Relaxed structures: P63/mmc Al5C3N(0001) on P42/mnm MnF2(101)

6 cells of Al5C3N(0001) on 2 of MnF2(101), with [1-100] along [10-1]; the film is strained by +1.6% and −3.0% in the plane and +0.4% along its normal. The learned potential PET-MAD placed the film on the substrate, for up to three pairs of terminations. DFT then relaxed up to 6 Å on each side of the interface, with the rest of the substrate held and the rest of the film rigid, and the same atoms of each slab alone.

The interface (60 Al, 36 C, 56 F, 28 Mn and 12 N atoms), relaxed in r2SCAN+rVV10:
192
Lattice="0 5.8483 0 -9.6708 0 0 0 0 51.84" pbc="T T F"
F -8.723 1.115 6.525
F -3.887 1.115 6.525
F -8.201 4.039 6.525
F -3.366 4.039 6.525
Mn -7.253 2.33 7.351
Mn -2.418 2.33 7.351
Mn -4.835 5.254 7.351
Mn 0 5.254 7.351
F -6.305 0.621 8.178
F -1.47 0.621 8.178
F -5.784 3.545 8.178
F -0.948 3.545 8.178
F -8.201 2.189 9.245
F -3.366 2.189 9.245
F -8.723 5.113 9.245
F -3.887 5.113 9.245
Mn -7.253 0.48 10.071
Mn -2.418 0.48 10.071
Mn -4.835 3.404 10.071
Mn 0 3.404 10.071
F -5.784 1.695 10.898
F -0.948 1.695 10.898
F -6.305 4.619 10.898
F -1.47 4.619 10.898
F -8.201 0.338 11.964
F -3.366 0.338 11.964
F -8.723 3.262 11.964
F -3.887 3.262 11.964
Mn -4.835 1.553 12.791
Mn 0 1.553 12.791
Mn -7.253 4.478 12.791
Mn -2.418 4.478 12.791
F -6.305 2.768 13.618
F -1.47 2.768 13.618
F -5.784 5.693 13.618
F -0.948 5.693 13.618
F -8.723 1.412 14.684
F -3.887 1.412 14.684
F -8.201 4.336 14.684
F -3.366 4.336 14.684
Mn -7.253 2.627 15.511
Mn -2.418 2.627 15.511
Mn -4.835 5.551 15.511
Mn 0 5.551 15.511
F -6.305 0.918 16.338
F -1.47 0.918 16.338
F -5.784 3.842 16.338
F -0.948 3.842 16.338
F -8.201 2.486 17.404
F -3.366 2.486 17.404
F -8.723 5.41 17.404
F -3.887 5.41 17.404
Mn -7.253 0.777 18.231
Mn -2.418 0.777 18.231
Mn -4.835 3.701 18.231
Mn 0 3.701 18.231
F -5.784 1.992 19.058
F -0.948 1.992 19.058
F -6.305 4.916 19.058
F -1.47 4.916 19.058
F -3.37 0.642 20.127
F -8.717 3.566 20.126
F -8.144 0.644 20.165
F -3.944 3.568 20.165
Mn -0.008 1.836 20.92
Mn -2.409 4.759 20.92
Mn -4.905 1.825 20.979
Mn -7.183 4.75 20.979
F -0.892 0.085 21.735
F -1.526 3.009 21.736
F -5.63 0.028 21.834
F -6.457 2.954 21.834
F -3.874 1.82 22.804
F -8.217 4.744 22.802
F -8.826 1.72 22.886
F -3.263 4.644 22.885
Mn -0.003 0.044 23.709
Mn -2.417 2.968 23.711
Mn -4.59 0.023 23.759
Mn -7.498 2.948 23.756
F -1.837 1.01 24.071
F -0.583 3.935 24.071
F -5.967 1.497 24.286
F -6.121 4.418 24.288
Al -2.038 1.07 25.923
Al -0.384 3.995 25.923
Al -5.408 1.27 26.089
Al -6.685 4.193 26.089
C -3.739 0.157 26.199
Al -8.432 1.132 26.249
C -8.354 3.081 26.2
Al -3.661 4.056 26.249
C -0.39 0.094 26.279
C -2.032 3.018 26.278
C -6.874 0.159 26.584
C -5.219 3.083 26.585
Al -0.411 0.124 28.248
Al -3.687 0.221 28.208
Al -2.011 3.048 28.248
Al -8.405 3.146 28.208
Al -6.851 0.162 28.433
Al -5.242 3.086 28.433
C -2.025 1.106 29.229
C -0.397 4.03 29.229
C -8.49 1.128 29.298
C -3.602 4.052 29.298
C -5.226 1.101 29.373
C -6.867 4.025 29.373
Al -3.603 2.028 30.305
Al -6.894 2.092 30.317
Al -0.389 2.06 30.272
Al -8.489 4.953 30.305
Al -5.199 5.016 30.317
Al -2.033 4.984 30.271
C -6.852 2.078 32.215
C -3.629 2.078 32.215
C -0.405 2.078 32.215
C -8.464 5.002 32.215
C -5.24 5.002 32.215
C -2.017 5.002 32.215
Al -8.464 1.066 32.512
Al -5.24 1.066 32.512
Al -2.017 1.066 32.512
Al -6.852 3.99 32.512
Al -3.628 3.99 32.512
Al -0.405 3.99 32.512
N -8.464 1.067 34.512
N -5.24 1.067 34.512
N -2.017 1.067 34.512
Al -6.852 2.076 34.512
Al -3.628 2.076 34.512
Al -0.405 2.076 34.512
N -6.852 3.991 34.512
N -3.628 3.991 34.512
N -0.405 3.991 34.512
Al -8.464 5.001 34.512
Al -5.24 5.001 34.512
Al -2.017 5.001 34.512
Al -8.463 1.069 36.511
Al -5.24 1.069 36.511
Al -2.016 1.069 36.511
Al -6.852 3.993 36.511
Al -3.628 3.993 36.511
Al -0.404 3.993 36.511
C -6.852 2.08 36.809
C -3.628 2.08 36.809
C -0.405 2.08 36.809
C -8.464 5.005 36.809
C -5.24 5.005 36.809
C -2.017 5.005 36.809
Al -6.851 2.058 38.726
Al -3.628 2.058 38.726
Al -0.404 2.058 38.726
Al -8.463 4.982 38.726
Al -5.24 4.982 38.726
Al -2.016 4.982 38.726
C -8.463 1.103 39.721
C -5.239 1.103 39.721
C -2.016 1.103 39.721
C -6.851 4.027 39.721
C -3.628 4.027 39.721
C -0.404 4.027 39.721
Al -6.851 0.154 40.714
Al -3.627 0.154 40.714
Al -0.404 0.154 40.714
Al -8.463 3.078 40.714
Al -5.239 3.078 40.714
Al -2.016 3.078 40.714
C -6.85 0.144 42.624
C -3.626 0.144 42.624
C -0.402 0.144 42.624
C -8.461 3.068 42.624
C -5.238 3.068 42.624
C -2.014 3.068 42.624
Al -8.462 1.157 42.949
Al -5.238 1.157 42.949
Al -2.015 1.157 42.949
Al -6.85 4.082 42.949
Al -3.626 4.082 42.949
Al -0.403 4.082 42.949
Al -6.851 0.15 44.845
Al -3.627 0.15 44.845
Al -0.404 0.15 44.845
Al -8.463 3.074 44.845
Al -5.239 3.074 44.845
Al -2.015 3.074 44.845
N -8.462 1.154 44.984
N -5.239 1.154 44.984
N -2.015 1.154 44.984
N -6.851 4.078 44.984
N -3.627 4.078 44.984
N -0.403 4.078 44.984

The strained slab of P63/mmc Al5C3N(0001) alone (60 Al, 36 C and 12 N atoms), relaxed in r2SCAN+rVV10:
108
Lattice="0 5.8483 0 -9.6708 0 0 0 0 32" pbc="T T F"
Al -8.471 1.023 6.58
Al -5.248 1.023 6.58
Al -2.024 1.022 6.58
Al -6.859 3.947 6.58
Al -3.636 3.947 6.58
Al -0.413 3.947 6.58
C -6.86 0.014 6.816
C -3.636 0.014 6.816
C -0.412 0.014 6.816
C -8.471 2.939 6.816
C -5.247 2.939 6.816
C -2.024 2.938 6.816
Al -6.859 0.038 8.752
Al -3.636 0.038 8.752
Al -0.412 0.038 8.752
Al -8.471 2.962 8.752
Al -5.247 2.963 8.752
Al -2.024 2.962 8.752
C -8.471 0.986 9.755
C -5.247 0.986 9.755
C -2.024 0.986 9.755
C -6.859 3.91 9.755
C -3.635 3.91 9.755
C -0.412 3.91 9.755
Al -6.859 1.934 10.752
Al -3.636 1.934 10.752
Al -0.412 1.933 10.752
Al -8.471 4.858 10.752
Al -5.247 4.858 10.752
Al -2.024 4.858 10.752
C -6.86 1.952 12.668
C -3.636 1.952 12.668
C -0.412 1.952 12.668
C -8.471 4.876 12.668
C -5.248 4.876 12.668
C -2.024 4.876 12.668
Al -8.471 0.94 12.965
Al -5.247 0.94 12.965
Al -2.024 0.94 12.965
Al -6.859 3.864 12.965
Al -3.636 3.864 12.965
Al -0.412 3.864 12.965
N -8.471 0.941 14.965
N -5.248 0.941 14.965
N -2.024 0.941 14.965
Al -6.859 1.951 14.964
Al -3.636 1.951 14.964
Al -0.412 1.951 14.964
N -6.859 3.865 14.965
N -3.636 3.865 14.965
N -0.412 3.865 14.965
Al -8.471 4.875 14.964
Al -5.248 4.875 14.964
Al -2.024 4.875 14.964
Al -8.471 0.943 16.964
Al -5.247 0.943 16.964
Al -2.023 0.943 16.964
Al -6.859 3.867 16.964
Al -3.635 3.867 16.964
Al -0.412 3.867 16.964
C -6.859 1.954 17.261
C -3.636 1.954 17.261
C -0.412 1.954 17.261
C -8.471 4.879 17.261
C -5.248 4.879 17.261
C -2.024 4.879 17.261
Al -6.859 1.932 19.179
Al -3.635 1.932 19.179
Al -0.412 1.932 19.179
Al -8.471 4.856 19.179
Al -5.247 4.856 19.179
Al -2.023 4.856 19.179
C -8.47 0.977 20.174
C -5.247 0.977 20.174
C -2.023 0.977 20.174
C -6.859 3.901 20.174
C -3.635 3.901 20.174
C -0.411 3.901 20.174
Al -6.858 0.028 21.167
Al -3.635 0.028 21.167
Al -0.411 0.028 21.167
Al -8.47 2.952 21.167
Al -5.247 2.952 21.167
Al -2.023 2.952 21.167
C -6.857 0.018 23.077
C -3.633 0.018 23.077
C -0.41 0.018 23.077
C -8.469 2.942 23.077
C -5.245 2.942 23.077
C -2.021 2.942 23.077
Al -8.469 1.032 23.401
Al -5.245 1.032 23.401
Al -2.022 1.032 23.401
Al -6.857 3.956 23.401
Al -3.634 3.956 23.401
Al -0.41 3.956 23.401
Al -6.858 0.024 25.297
Al -3.635 0.024 25.297
Al -0.411 0.024 25.297
Al -8.47 2.948 25.297
Al -5.246 2.948 25.297
Al -2.023 2.948 25.297
N -8.47 1.028 25.436
N -5.246 1.028 25.436
N -2.022 1.028 25.436
N -6.858 3.952 25.436
N -3.634 3.952 25.436
N -0.411 3.952 25.436

The interface (60 Al, 36 C, 56 F, 28 Mn and 12 N atoms), relaxed in r2SCAN+rVV10:
192
Lattice="0 5.8483 0 -9.6708 0 0 0 0 51.84" pbc="T T F"
F -8.723 1.115 6.505
F -3.887 1.115 6.505
F -8.201 4.039 6.505
F -3.366 4.039 6.505
Mn -7.253 2.33 7.331
Mn -2.418 2.33 7.331
Mn -4.835 5.254 7.331
Mn 0 5.254 7.331
F -6.305 0.621 8.158
F -1.47 0.621 8.158
F -5.784 3.545 8.158
F -0.948 3.545 8.158
F -8.201 2.189 9.224
F -3.366 2.189 9.224
F -8.723 5.113 9.224
F -3.887 5.113 9.224
Mn -7.253 0.48 10.051
Mn -2.418 0.48 10.051
Mn -4.835 3.404 10.051
Mn 0 3.404 10.051
F -5.784 1.695 10.878
F -0.948 1.695 10.878
F -6.305 4.619 10.878
F -1.47 4.619 10.878
F -8.201 0.338 11.944
F -3.366 0.338 11.944
F -8.723 3.262 11.944
F -3.887 3.262 11.944
Mn -4.835 1.553 12.771
Mn 0 1.553 12.771
Mn -7.253 4.478 12.771
Mn -2.418 4.478 12.771
F -6.305 2.768 13.598
F -1.47 2.768 13.598
F -5.784 5.693 13.598
F -0.948 5.693 13.598
F -8.723 1.412 14.664
F -3.887 1.412 14.664
F -8.201 4.336 14.664
F -3.366 4.336 14.664
Mn -7.253 2.627 15.491
Mn -2.418 2.627 15.491
Mn -4.835 5.551 15.491
Mn 0 5.551 15.491
F -6.305 0.918 16.318
F -1.47 0.918 16.318
F -5.784 3.842 16.318
F -0.948 3.842 16.318
F -8.201 2.486 17.384
F -3.366 2.486 17.384
F -8.723 5.41 17.384
F -3.887 5.41 17.384
Mn -7.253 0.777 18.211
Mn -2.418 0.777 18.211
Mn -4.835 3.701 18.211
Mn 0 3.701 18.211
F -5.784 1.992 19.038
F -0.948 1.992 19.038
F -6.305 4.916 19.038
F -1.47 4.916 19.038
F -8.189 0.648 20.116
F -8.768 3.561 20.13
F -3.907 3.602 20.14
F -3.283 0.706 20.155
Mn -0.069 1.806 20.899
Mn -7.215 4.761 20.897
Mn -4.832 1.88 20.981
Mn -2.432 4.791 20.977
F -5.535 5.834 21.612
F -6.409 3.001 21.701
F -0.885 0.038 21.782
F -1.551 3.029 21.776
F -8.933 1.78 22.823
F -8.058 4.827 22.787
F -3.872 1.792 22.916
F -3.272 4.649 23.044
Mn -4.87 0.027 23.604
Mn -7.486 2.937 23.628
Mn -9.549 0.027 23.717
Mn -2.295 2.947 23.75
F -6.427 1.252 23.872
F -1.662 1.026 24.236
F -0.31 3.874 24.189
F -5.959 4.191 24.29
N -7.995 2.948 26.04
N -9.609 0.035 26.055
Al -1.657 0.993 26.108
Al -0.013 3.906 26.067
Al -6.335 3.986 26.119
N -1.693 2.941 26.152
N -3.277 5.839 26.219
N -6.399 0.025 26.314
N -4.796 2.913 26.312
Al -7.975 1.026 26.378
Al -4.834 1.043 26.498
Al -3.262 3.954 26.49
Al -9.668 0.007 28.156
Al -1.583 2.918 28.193
Al -8.034 2.987 28.175
Al -3.192 0.031 28.279
Al -4.854 2.952 28.303
Al -6.44 5.83 28.274
C -1.58 1.022 28.533
C -8.061 1.052 28.501
C -9.661 3.954 28.49
C -4.822 1.024 28.599
C -6.45 3.946 28.613
C -3.197 3.951 28.571
Al -8.059 1.025 30.439
Al -9.655 3.934 30.431
Al -4.824 1.005 30.495
Al -1.583 1.008 30.457
Al -6.448 3.928 30.5
Al -3.201 3.93 30.479
C -9.658 0.065 31.466
C -6.434 0.065 31.466
C -3.211 0.065 31.466
C -8.046 2.989 31.466
C -4.822 2.989 31.466
C -1.599 2.989 31.466
Al -9.658 2.034 32.461
Al -6.434 2.034 32.461
Al -3.211 2.034 32.461
Al -8.046 4.959 32.461
Al -4.822 4.959 32.461
Al -1.599 4.959 32.461
C -9.658 2.012 34.379
C -6.435 2.012 34.379
C -3.211 2.012 34.379
C -8.046 4.936 34.379
C -4.823 4.936 34.379
C -1.599 4.936 34.379
Al -9.658 0.099 34.676
Al -6.434 0.099 34.676
Al -3.211 0.099 34.676
Al -8.046 3.023 34.676
Al -4.823 3.023 34.676
Al -1.599 3.023 34.676
N -9.658 0.098 36.675
N -6.435 0.098 36.675
N -3.211 0.098 36.675
Al -9.658 2.013 36.675
Al -6.435 2.013 36.675
Al -3.211 2.013 36.675
N -8.046 3.022 36.675
N -4.823 3.022 36.675
N -1.599 3.022 36.675
Al -8.046 4.937 36.675
Al -4.823 4.937 36.675
Al -1.599 4.937 36.675
Al -9.658 0.096 38.675
Al -6.435 0.096 38.675
Al -3.211 0.096 38.675
Al -8.046 3.021 38.675
Al -4.823 3.021 38.675
Al -1.599 3.021 38.675
C -9.658 2.009 38.972
C -6.435 2.009 38.972
C -3.211 2.009 38.972
C -8.046 4.933 38.972
C -4.823 4.933 38.972
C -1.599 4.933 38.972
Al -9.657 2.024 40.886
Al -6.433 2.024 40.886
Al -3.21 2.024 40.886
Al -8.045 4.949 40.886
Al -4.822 4.949 40.886
Al -1.598 4.949 40.886
C -9.657 0.052 41.872
C -6.433 0.052 41.872
C -3.21 0.052 41.872
C -8.045 2.976 41.872
C -4.821 2.976 41.872
C -1.598 2.976 41.872
Al -8.043 1.003 42.883
Al -4.82 1.003 42.883
Al -1.596 1.003 42.883
Al -9.655 3.927 42.883
Al -6.431 3.927 42.883
Al -3.208 3.927 42.883
C -8.047 1.019 44.824
C -4.824 1.019 44.824
C -1.6 1.019 44.824
C -9.659 3.943 44.824
C -6.436 3.943 44.824
C -3.212 3.943 44.824
Al -9.659 0.009 45.077
Al -6.435 0.009 45.077
Al -3.212 0.009 45.077
Al -8.047 2.933 45.077
Al -4.824 2.933 45.077
Al -1.6 2.933 45.077

The strained slab of P63/mmc Al5C3N(0001) alone (60 Al, 36 C and 12 N atoms), relaxed in r2SCAN+rVV10:
108
Lattice="0 5.8483 0 -9.6708 0 0 0 0 32" pbc="T T F"
N -8.025 2.894 6.567
N -4.801 2.893 6.567
N -1.578 2.893 6.567
N -9.636 5.818 6.567
N -6.413 5.818 6.567
N -3.189 5.818 6.567
Al -8.025 0.975 6.703
Al -4.801 0.974 6.703
Al -1.577 0.974 6.703
Al -9.637 3.898 6.703
Al -6.413 3.899 6.703
Al -3.189 3.899 6.703
Al -8.025 2.895 8.597
Al -4.801 2.895 8.597
Al -1.577 2.895 8.597
Al -9.637 5.819 8.597
Al -6.413 5.819 8.597
Al -3.189 5.819 8.597
C -8.025 0.984 8.914
C -4.801 0.984 8.914
C -1.577 0.984 8.914
C -9.636 3.908 8.914
C -6.413 3.908 8.914
C -3.189 3.908 8.914
Al -8.025 0.965 10.827
Al -4.801 0.965 10.827
Al -1.578 0.965 10.827
Al -9.637 3.889 10.827
Al -6.413 3.889 10.827
Al -3.189 3.889 10.827
C -9.637 0.021 11.825
C -6.413 0.021 11.825
C -3.19 0.021 11.825
C -8.025 2.945 11.825
C -4.801 2.945 11.825
C -1.578 2.945 11.825
Al -9.637 1.99 12.82
Al -6.413 1.99 12.82
Al -3.19 1.99 12.82
Al -8.025 4.914 12.82
Al -4.801 4.914 12.82
Al -1.578 4.914 12.82
C -9.637 1.967 14.738
C -6.414 1.967 14.738
C -3.19 1.967 14.738
C -8.025 4.892 14.738
C -4.802 4.892 14.738
C -1.578 4.892 14.738
Al -9.637 0.055 15.035
Al -6.413 0.055 15.035
Al -3.19 0.055 15.035
Al -8.025 2.979 15.035
Al -4.802 2.979 15.035
Al -1.578 2.979 15.035
N -9.637 0.053 17.034
N -6.414 0.053 17.034
N -3.19 0.053 17.034
Al -9.637 1.968 17.034
Al -6.414 1.968 17.034
Al -3.19 1.968 17.034
N -8.026 2.978 17.034
N -4.802 2.978 17.034
N -1.578 2.978 17.034
Al -8.025 4.893 17.034
Al -4.802 4.893 17.034
Al -1.578 4.893 17.034
Al -9.637 0.052 19.034
Al -6.414 0.052 19.034
Al -3.19 0.052 19.034
Al -8.025 2.976 19.034
Al -4.802 2.976 19.034
Al -1.578 2.976 19.034
C -9.637 1.965 19.331
C -6.414 1.965 19.331
C -3.19 1.965 19.331
C -8.025 4.889 19.331
C -4.802 4.889 19.331
C -1.578 4.889 19.331
Al -9.636 1.98 21.244
Al -6.413 1.98 21.244
Al -3.189 1.98 21.244
Al -8.024 4.904 21.244
Al -4.801 4.904 21.244
Al -1.577 4.904 21.244
C -9.636 0.008 22.231
C -6.412 0.008 22.231
C -3.189 0.008 22.231
C -8.024 2.932 22.231
C -4.801 2.932 22.231
C -1.577 2.932 22.231
Al -8.022 0.959 23.241
Al -4.799 0.959 23.241
Al -1.575 0.959 23.241
Al -9.634 3.883 23.241
Al -6.41 3.883 23.241
Al -3.187 3.883 23.241
C -8.026 0.975 25.183
C -4.803 0.975 25.183
C -1.579 0.975 25.183
C -9.638 3.899 25.183
C -6.415 3.899 25.183
C -3.191 3.899 25.183
Al -8.026 2.889 25.436
Al -4.803 2.889 25.436
Al -1.579 2.889 25.436
Al -9.638 5.813 25.436
Al -6.414 5.813 25.436
Al -3.191 5.813 25.436
